Relaxed structures: F-43m ZnS(100) on P-43m Cu3NbS4(100)

4 cells of ZnS(100) on 2 of Cu3NbS4(100), with [011] along [011]; the film is strained by +1.4% and +1.4% in the plane and −1.7% along its normal. The learned potential PET-MAD placed the film on the substrate, for up to three pairs of terminations. DFT then relaxed up to 6 Å on each side of the interface, with the rest of the substrate held and the rest of the film rigid, and the same atoms of each slab alone.

The interface (24 Cu, 8 Nb, 60 S and 28 Zn atoms), relaxed in r2SCAN+rVV10:
120
Lattice="5.4478 5.4478 0 -5.4478 5.4478 0 0 0 51.84" pbc="T T F"
Cu 2.723 2.729 6.585
S 1.376 1.378 7.745
S -1.334 4.114 7.748
S 1.337 6.786 7.746
S -1.372 9.522 7.743
Nb -2.721 2.725 8.928
Nb 2.727 2.726 9.113
Cu 0 2.785 9.076
Cu -2.665 5.447 9.075
Cu 2.659 5.452 9.076
Cu 0.005 8.108 9.079
S 4.041 6.854 10.328
S 1.407 9.488 10.329
S 1.392 4.055 10.433
S -1.394 6.839 10.434
Cu -2.723 2.725 11.726
Cu 2.723 2.725 11.799
S 1.389 1.389 13.151
S -1.389 4.059 13.151
S 4.058 4.059 13.151
S 1.389 6.837 13.151
Nb -2.724 2.724 14.485
Cu 0 2.724 14.485
Nb 2.724 2.724 14.485
Cu -2.724 5.448 14.485
Cu 2.724 5.448 14.485
Cu 0 8.172 14.485
S -1.389 1.389 15.82
S -4.059 4.059 15.82
S 1.389 4.059 15.82
S -1.389 6.837 15.82
Cu -2.724 2.724 17.209
Cu 2.724 2.724 17.209
S 1.389 1.389 18.598
S -1.389 4.059 18.598
S 4.058 4.059 18.598
S 1.389 6.837 18.598
Nb -2.724 2.724 19.933
Cu 0 2.724 19.933
Nb 2.724 2.724 19.933
Cu -2.724 5.448 19.933
Cu 2.724 5.448 19.933
Cu 0 8.172 19.933
S -1.389 1.389 21.268
S -4.059 4.059 21.268
S 1.389 4.059 21.268
S -1.389 6.837 21.268
Cu -2.723 2.725 22.613
Cu 2.725 2.725 22.698
S -1.391 4.054 23.946
S 1.396 6.843 23.947
S 4.03 4.029 24.068
S -4.025 6.869 24.07
Nb -2.721 2.725 25.303
Cu 0 2.766 25.28
Cu -2.678 5.446 25.28
Cu 2.683 5.452 25.28
Cu 0.005 8.132 25.28
Nb -2.721 8.173 25.5
S -1.379 1.382 26.61
S -4.064 4.069 26.609
S 1.277 4.174 26.566
S -1.272 6.724 26.566
Cu -2.721 2.725 28.03
Zn 0.002 5.45 28.235
Zn -5.443 5.446 28.59
S 1.487 1.486 29.125
S -1.482 9.412 29.126
S -1.393 4.054 29.277
S 1.398 6.844 29.278
Zn 0.065 2.69 30.533
Zn 2.763 5.388 30.534
Zn -2.757 5.512 30.534
Zn -0.059 8.209 30.534
S -1.35 1.354 31.837
S -4.092 4.096 31.837
S 1.369 4.083 31.866
S -1.363 6.815 31.866
Zn -2.721 2.726 33.154
Zn -5.444 5.449 33.173
Zn 0.004 5.449 33.172
Zn -2.721 8.173 33.183
S -1.359 4.087 34.487
S -4.082 6.811 34.487
S 1.365 6.811 34.487
S -1.359 9.535 34.487
Zn 0.004 2.725 35.807
Zn -2.72 5.449 35.807
Zn 2.727 5.449 35.807
Zn 0.003 8.173 35.807
S -1.359 1.363 37.126
S -4.082 4.087 37.126
S 1.365 4.087 37.126
S -1.359 6.811 37.126
Zn -2.72 2.725 38.446
Zn -5.444 5.449 38.446
Zn 0.003 5.449 38.446
Zn -2.72 8.173 38.446
S -1.359 4.087 39.765
S -4.082 6.811 39.765
S 1.365 6.811 39.765
S -1.359 9.535 39.765
Zn 0.004 2.726 41.085
Zn -2.719 5.451 41.062
Zn 2.729 5.451 41.062
Zn 0.004 8.174 41.085
S -4.069 4.1 42.399
S 1.379 4.1 42.399
S -1.368 6.8 42.4
S 4.079 6.8 42.4
Zn -2.716 2.728 43.731
Zn -5.44 5.451 43.732
Zn 0.008 5.451 43.732
Zn -2.716 8.176 43.731
S 1.236 1.5 45.094
S -1.222 3.957 45.094
S 1.236 6.947 45.094
S -1.222 9.405 45.094
Zn -2.719 5.452 45.276
Zn 2.729 5.452 45.276

The strained slab of F-43m ZnS(100) alone (28 S and 28 Zn atoms), relaxed in r2SCAN+rVV10:
56
Lattice="5.4478 5.4478 0 -5.4478 5.4478 0 0 0 30.24" pbc="T T F"
Zn -5.441 5.452 6.97
Zn 0.006 5.452 6.968
S 1.5 1.501 7.151
S -1.489 3.958 7.153
S 3.958 3.957 7.154
S 1.5 6.948 7.15
Zn 0.003 2.727 8.514
Zn -2.721 5.451 8.512
Zn 2.725 5.451 8.513
Zn 0.003 8.174 8.514
S -1.347 1.352 9.849
S -4.09 4.098 9.849
S 1.357 4.098 9.85
S -1.346 6.799 9.848
Zn -2.718 2.725 11.155
Zn -5.442 5.449 11.178
Zn 0.006 5.449 11.178
Zn -2.717 8.172 11.155
S -1.355 4.086 12.483
S -4.079 6.81 12.483
S 1.369 6.81 12.483
S -1.355 9.534 12.483
Zn 0.007 2.724 13.802
Zn -2.717 5.448 13.802
Zn 2.731 5.448 13.802
Zn 0.007 8.172 13.802
S -1.355 1.362 15.122
S -4.079 4.086 15.122
S 1.369 4.086 15.122
S -1.355 6.81 15.122
Zn -2.716 2.724 16.441
Zn -5.44 5.448 16.441
Zn 0.007 5.448 16.441
Zn -2.717 8.172 16.441
S -1.355 4.086 17.76
S -4.079 6.81 17.76
S 1.369 6.81 17.76
S -1.355 9.534 17.76
Zn 0.008 2.725 19.081
Zn 2.733 5.45 19.057
Zn -2.715 5.45 19.057
Zn 0.008 8.173 19.081
S -4.065 4.099 20.395
S 1.383 4.099 20.395
S -1.365 6.799 20.396
S 4.083 6.799 20.396
Zn -2.712 2.727 21.726
Zn -5.436 5.45 21.727
Zn 0.012 5.45 21.727
Zn -2.712 8.175 21.726
S 1.24 1.498 23.09
S -1.218 3.956 23.09
S 1.24 6.946 23.09
S -1.218 9.403 23.09
Zn -2.715 5.451 23.272
Zn 2.733 5.451 23.272

The interface (24 Cu, 8 Nb, 60 S and 28 Zn atoms), relaxed in r2SCAN+rVV10:
120
Lattice="5.4478 5.4478 0 -5.4478 5.4478 0 0 0 56" pbc="T T F"
Cu 2.723 2.729 7.239
S 1.376 1.378 8.399
S -1.334 4.114 8.402
S 1.337 6.786 8.4
S -1.372 9.522 8.397
Nb -2.721 2.725 9.582
Cu 0 2.785 9.731
Cu -2.665 5.447 9.729
Cu 2.659 5.452 9.73
Cu 0.005 8.108 9.733
Nb 2.727 2.726 9.767
S 4.041 6.854 10.982
S 1.407 9.488 10.983
S 1.392 4.055 11.087
S -1.394 6.839 11.088
Cu -2.723 2.725 12.38
Cu 2.723 2.725 12.453
S 1.389 1.389 13.805
S -1.389 4.059 13.805
S 4.058 4.059 13.805
S 1.389 6.837 13.805
Nb -2.724 2.724 15.139
Cu 0 2.724 15.139
Nb 2.724 2.724 15.139
Cu -2.724 5.448 15.139
Cu 2.724 5.448 15.139
Cu 0 8.172 15.139
S -1.389 1.389 16.474
S -4.059 4.059 16.474
S 1.389 4.059 16.474
S -1.389 6.837 16.474
Cu -2.724 2.724 17.863
Cu 2.724 2.724 17.863
S 1.389 1.389 19.252
S -1.389 4.059 19.252
S 4.058 4.059 19.252
S 1.389 6.837 19.252
Nb -2.724 2.724 20.587
Cu 0 2.724 20.587
Nb 2.724 2.724 20.587
Cu -2.724 5.448 20.587
Cu 2.724 5.448 20.587
Cu 0 8.172 20.587
S -1.389 1.389 21.922
S -4.059 4.059 21.922
S 1.389 4.059 21.922
S -1.389 6.837 21.922
Cu -2.696 2.752 23.278
Cu 2.715 2.715 23.354
S 1.406 6.857 24.615
S 4.036 4.038 24.729
S -1.362 4.084 24.653
S -4.045 6.849 24.759
Nb -2.708 2.74 25.958
Cu 0.008 2.786 26.012
Cu -2.657 5.456 26.013
Cu 2.65 5.45 25.97
Cu 0.002 8.105 25.972
Nb 2.728 2.729 26.145
S 1.338 4.124 27.33
S -1.322 6.789 27.331
S 4.019 6.817 27.329
S 1.372 9.47 27.33
Cu 2.295 7.743 28.514
S 1.263 1.267 29.808
S 1.139 6.589 29.95
Zn 0.319 2.377 31.399
Zn -3.073 5.772 31.398
Zn 2.41 5.724 31.513
Zn 0.274 7.862 31.512
S 1.322 4.036 32.705
S -1.414 6.774 32.704
S 4.065 6.8 32.69
S 1.35 9.517 32.689
Zn 2.694 2.697 34.043
Zn -0.062 5.389 34.024
Zn 5.394 5.397 34.018
Zn 2.701 8.153 34.033
S 1.316 1.319 35.345
S 1.32 6.771 35.334
S -1.402 4.049 35.362
S 4.049 4.052 35.353
Zn -0.041 2.686 36.668
Zn -2.765 5.41 36.668
Zn 2.683 5.41 36.668
Zn -0.041 8.134 36.668
S 1.321 4.048 37.987
S -1.403 6.772 37.987
S 4.045 6.772 37.987
S 1.321 9.496 37.987
Zn 2.683 2.686 39.306
Zn -0.041 5.41 39.306
Zn 5.407 5.41 39.306
Zn 2.683 8.134 39.306
S 1.321 1.324 40.626
S -1.403 4.048 40.626
S 4.045 4.048 40.626
S 1.321 6.772 40.626
Zn -0.041 2.686 41.945
Zn -2.765 5.41 41.945
Zn 2.683 5.41 41.945
Zn -0.041 8.134 41.945
S 1.322 4.048 43.247
S 1.322 9.496 43.247
S -1.402 6.771 43.277
S 4.046 6.771 43.277
Zn 2.667 2.707 44.578
Zn -0.018 5.392 44.58
Zn 2.667 8.154 44.578
Zn -0.018 10.84 44.58
S 1.324 1.327 45.911
S -1.403 4.051 45.911
S 4.045 4.051 45.911
S 1.324 6.775 45.911
Zn -0.367 2.365 47.141
Zn -2.435 5.744 47.145
Zn 3.013 5.744 47.145
Zn -0.367 7.812 47.141
S -1.393 6.772 48.741
S 4.054 6.772 48.741

The strained slab of F-43m ZnS(100) alone (28 S and 28 Zn atoms), relaxed in r2SCAN+rVV10:
56
Lattice="5.4478 5.4478 0 -5.4478 5.4478 0 0 0 32" pbc="T T F"
S 1.324 1.329 6.545
S 1.324 6.777 6.545
Zn 0.303 2.361 8.156
Zn -3.092 5.756 8.156
Zn 2.356 5.756 8.156
Zn 0.303 7.809 8.156
S 1.33 4.057 9.393
S -1.395 6.781 9.393
S 4.053 6.781 9.393
S 1.33 9.505 9.393
Zn 2.71 2.713 10.726
Zn -0.052 5.399 10.725
Zn 5.396 5.399 10.725
Zn 2.71 8.16 10.726
S 1.33 1.33 12.033
S 1.33 6.778 12.033
S -1.393 4.054 12.055
S 4.055 4.055 12.055
Zn -0.031 2.692 13.361
Zn -2.755 5.416 13.361
Zn 2.693 5.416 13.361
Zn -0.031 8.14 13.361
S 1.331 4.054 14.68
S -1.393 6.778 14.68
S 4.055 6.778 14.68
S 1.331 9.502 14.68
Zn 2.693 2.692 16
Zn -0.031 5.416 16
Zn 5.417 5.416 16
Zn 2.693 8.14 16
S 1.331 1.33 17.319
S -1.393 4.054 17.319
S 4.055 4.054 17.319
S 1.331 6.778 17.319
Zn -0.031 2.692 18.638
Zn -2.755 5.416 18.638
Zn 2.693 5.416 18.638
Zn -0.031 8.14 18.638
S 1.331 4.054 19.94
S 1.331 9.502 19.94
S -1.392 6.777 19.97
S 4.055 6.777 19.97
Zn 2.677 2.713 21.271
Zn -0.009 5.398 21.274
Zn 2.677 8.161 21.271
Zn -0.009 10.846 21.274
S 1.334 1.334 22.604
S -1.393 4.057 22.604
S 4.054 4.057 22.604
S 1.333 6.781 22.604
Zn -0.358 2.371 23.835
Zn -2.425 5.75 23.838
Zn 3.022 5.75 23.838
Zn -0.358 7.819 23.835
S -1.384 6.778 25.435
S 4.064 6.778 25.435
